Relaxed crystal structures

DyAlO3 (Pnma), relaxed in HSE06:
{"group": "Pnma", "cell": {"a": 5.323, "b": 7.362, "c": 5.163}, "sites": [["Dy", "4c", 0.0546, 0.25, 0.487], ["Al", "4a", 0, 0, 0], ["O", "4c", 0.4777, 0.25, 0.5851], ["O", "8d", 0.2062, 0.5449, 0.7062]]}

LuGaO3 (Pnma), relaxed in HSE06:
{"group": "Pnma", "cell": {"a": 5.498, "b": 7.503, "c": 5.188}, "sites": [["Lu", "4c", 0.0702, 0.25, 0.4796], ["Ga", "4a", 0, 0, 0], ["O", "4c", 0.4579, 0.25, 0.6163], ["O", "8d", 0.1943, 0.5592, 0.6922]]}

CaHfO3 (Pnma), relaxed in HSE06:
{"group": "Pnma", "cell": {"a": 5.736, "b": 7.977, "c": 5.562}, "sites": [["Ca", "4c", 0.049, 0.25, 0.4872], ["Hf", "4a", 0, 0, 0], ["O", "4c", 0.4611, 0.25, 0.6036], ["O", "8d", 0.2018, 0.5548, 0.6994]]}

YbHfO3 (Pnma), relaxed in HSE06:
{"group": "Pnma", "cell": {"a": 5.767, "b": 8.019, "c": 5.602}, "sites": [["Yb", "4c", 0.0486, 0.25, 0.4859], ["Hf", "4a", 0, 0, 0], ["O", "4c", 0.4664, 0.25, 0.5996], ["O", "8d", 0.2058, 0.5529, 0.7037]]}

CdHfO3 (Pnma), relaxed in HSE06:
{"group": "Pnma", "cell": {"a": 5.661, "b": 7.987, "c": 5.511}, "sites": [["Cd", "4c", 0.0417, 0.25, 0.4918], ["Hf", "4a", 0, 0, 0], ["O", "4c", 0.4503, 0.25, 0.6087], ["O", "8d", 0.1928, 0.5579, 0.6893]]}

Lu2O3 (Pnma), relaxed in HSE06:
{"group": "Pnma", "cell": {"a": 5.786, "b": 8.301, "c": 5.517}, "sites": [["Lu", "4c", 0.0535, 0.25, 0.478], ["Lu", "4a", 0, 0, 0], ["O", "4c", 0.4164, 0.25, 0.6535], ["O", "8d", 0.1884, 0.5824, 0.6847]]}

BeHfO3 (Pnma), relaxed in HSE06:
{"group": "Pnma", "cell": {"a": 5.381, "b": 6.765, "c": 4.743}, "sites": [["Hf", "4c", 0.1005, 0.25, 0.4765], ["Be", "4a", 0, 0, 0], ["O", "4c", 0.4686, 0.25, 0.6172], ["O", "8d", 0.1693, 0.5564, 0.6943]]}

LuAlO3 (Ia-3), relaxed in HSE06:
{"group": "Ia-3", "cell": {"a": 12.174}, "sites": [["Lu", "24d", 0.1285, 0, 0.25], ["Lu", "8a", 0, 0, 0], ["Al", "8b", 0.25, 0.25, 0.25], ["Al", "24d", 0.3718, 0, 0.25], ["O", "48e", 0.9689, 0.0628, 0.1627], ["O", "48e", 0.2998, 0.221, 0.3992]]}
